Relaxed structures from a DFT study of Fe on Si's site in Si2N2O (Cmc21)

They can include metastable forms, forms that only their symmetry keeps from distorting, and reference structures, such as a clean host or a free molecule. Many lattices were held, and may come from another functional. Learned potentials proposed many of the starting structures, and made any amorphous part.

A supercell with the defect (1 Fe, 64 N, 32 O and 63 Si atoms, charge -2, net moment 4 μB), relaxed in HSE06:
160
Lattice="4.4423 8.2515 -9.7118 -4.4423 -8.2515 -9.7118 -13.327 -2.7505 0" pbc="T T T"
N -1.968 -0.672 -18.673
Si -11.761 -3.57 -16.99
Si -10.446 -0.821 -16.996
Si -7.309 -0.835 -17.002
Si -1.588 -0.816 -17.003
O -13.34 -3.883 -16.769
O -8.884 -1.169 -16.74
N -11.397 -2.047 -16.259
N -1.968 0.686 -16.252
N -6.386 -2.085 -16.243
N -2.493 -2.072 -16.246
N -6.913 0.645 -16.211
Si -10.481 -4.683 -14.552
Si -7.329 -4.669 -14.566
Si -11.772 -1.911 -14.582
Si -6.012 -1.93 -14.571
Si -2.858 -1.923 -14.573
Si -10.437 0.825 -14.56
Si -7.294 0.812 -14.561
Si -1.585 0.838 -14.585
O -8.899 -4.336 -14.355
O -0.018 1.191 -14.357
O -4.434 -1.62 -14.334
O -8.868 1.131 -14.297
N -10.785 -6.244 -13.883
N -11.428 -3.418 -13.866
N -6.394 -3.432 -13.813
N -2.467 -3.423 -13.814
N -10.838 -0.677 -13.816
N -6.917 -0.691 -13.795
N -1.947 -0.672 -13.823
N -6.395 2.073 -13.806
N -2.516 2.069 -13.822
Si -10.447 -6.324 -12.169
Si -11.718 -3.587 -12.154
Si -2.884 1.917 -12.151
Si -7.318 -6.321 -12.125
Si -6.003 -3.584 -12.143
Si -2.845 -3.572 -12.142
Si -10.465 -0.84 -12.135
Si -7.302 -0.845 -12.127
Si -1.553 -0.819 -12.15
Si -6.032 1.924 -12.14
Si -1.573 4.659 -12.148
Si 1.583 4.671 -12.143
O -8.869 -6.712 -11.932
O -13.318 -3.854 -11.917
O -4.42 -3.88 -11.93
O -8.88 -1.146 -11.914
O -4.458 1.62 -11.899
O 0.006 4.346 -11.92
N -10.762 -4.809 -11.613
N -15.282 -7.577 -11.377
N -11.373 -7.589 -11.404
N -6.891 -4.829 -11.375
N -11.399 -2.052 -11.392
N -6.354 -2.073 -11.377
N -2.448 -2.077 -11.382
N -10.814 0.69 -11.388
N -6.932 0.671 -11.379
N -1.995 0.665 -11.388
N -6.411 3.425 -11.373
N -2.494 3.417 -11.386
N 1.94 6.184 -11.386
Si -16.198 -10.173 -9.703
Si -14.895 -7.419 -9.71
Si -11.731 -7.442 -9.712
Si -6.024 -7.411 -9.71
Fe -10.334 -4.569 -9.69
Si -7.206 -4.593 -9.679
Si -11.83 -1.901 -9.71
Si -5.915 -1.917 -9.714
Si -2.805 -1.891 -9.709
Si -10.453 0.82 -9.709
Si -7.299 0.803 -9.707
Si -1.575 0.862 -9.727
Si -6.026 3.573 -9.706
Si -2.882 3.565 -9.715
Si -1.594 6.303 -9.717
Si 1.563 6.33 -9.714
O -0.056 1.381 -9.595
O -13.329 -7.136 -9.499
O -4.444 -7.116 -9.465
O -4.361 -1.465 -9.514
O -8.872 1.123 -9.464
O -4.453 3.914 -9.489
O -0.015 6.624 -9.475
O -8.595 -3.979 -9.305
N -11.441 -9.008 -8.975
N -15.285 -8.924 -8.951
N -6.922 -6.162 -8.959
N -6.079 -3.458 -8.977
N -10.857 -0.664 -8.954
N -6.903 -0.709 -8.967
N -6.388 2.062 -8.955
N -2.561 2.051 -8.957
N -6.94 4.82 -8.952
N -1.936 4.784 -8.961
N 1.964 4.831 -8.958
N -10.814 -6.331 -8.918
N -2.49 -3.415 -8.947
N -11.663 -3.329 -8.895
N -1.853 -0.665 -8.947
Si -10.474 -6.333 -7.309
Si -7.329 -6.303 -7.298
Si -11.809 -3.554 -7.271
Si -5.93 -3.587 -7.28
Si -2.835 -3.566 -7.267
Si -7.311 -0.859 -7.305
Si -10.467 -0.848 -7.293
Si -1.554 -0.806 -7.254
Si -6.037 1.92 -7.274
Si -2.896 1.926 -7.278
Si -1.57 4.66 -7.287
Si 1.584 4.666 -7.288
O -8.885 -1.16 -7.066
O -8.884 -6.596 -6.975
O -4.464 1.606 -7.019
O 0.008 4.346 -7.049
O -4.38 -3.917 -6.92
O -13.359 -3.878 -6.836
N -6.956 0.656 -6.558
N -15.221 -7.554 -6.53
N -10.878 -4.824 -6.529
N -6.891 -4.812 -6.537
N -11.371 -2.057 -6.482
N -6.367 -2.082 -6.54
N -2.509 -2.045 -6.53
N -10.822 0.677 -6.529
N -1.966 0.7 -6.518
N -6.41 3.431 -6.531
N -2.501 3.43 -6.528
Si -10.473 -4.675 -4.88
Si -7.318 -4.674 -4.879
Si -6.018 -1.941 -4.862
Si -2.871 -1.919 -4.855
Si -10.449 0.821 -4.859
Si -7.302 0.8 -4.879
Si -11.755 -1.92 -4.835
Si -1.581 0.842 -4.846
O -8.892 -4.353 -4.646
O -4.446 -1.621 -4.604
O -8.875 1.127 -4.623
O -0.006 1.147 -4.587
N -11.37 -3.428 -4.083
N -6.393 -3.447 -4.106
N -2.474 -3.424 -4.102
N -10.844 -0.669 -4.081
N -6.952 -0.712 -4.117
N -1.963 -0.669 -4.095
N -2.496 2.084 -4.094
Si -11.758 -3.579 -2.423
Si -10.457 -0.829 -2.418
Si -7.309 -0.83 -2.434
Si -1.581 -0.82 -2.426
O -13.334 -3.901 -2.191
O -8.887 -1.166 -2.196
N -11.382 -2.072 -1.662
N -6.396 -2.092 -1.682
N -1.936 0.685 -1.671
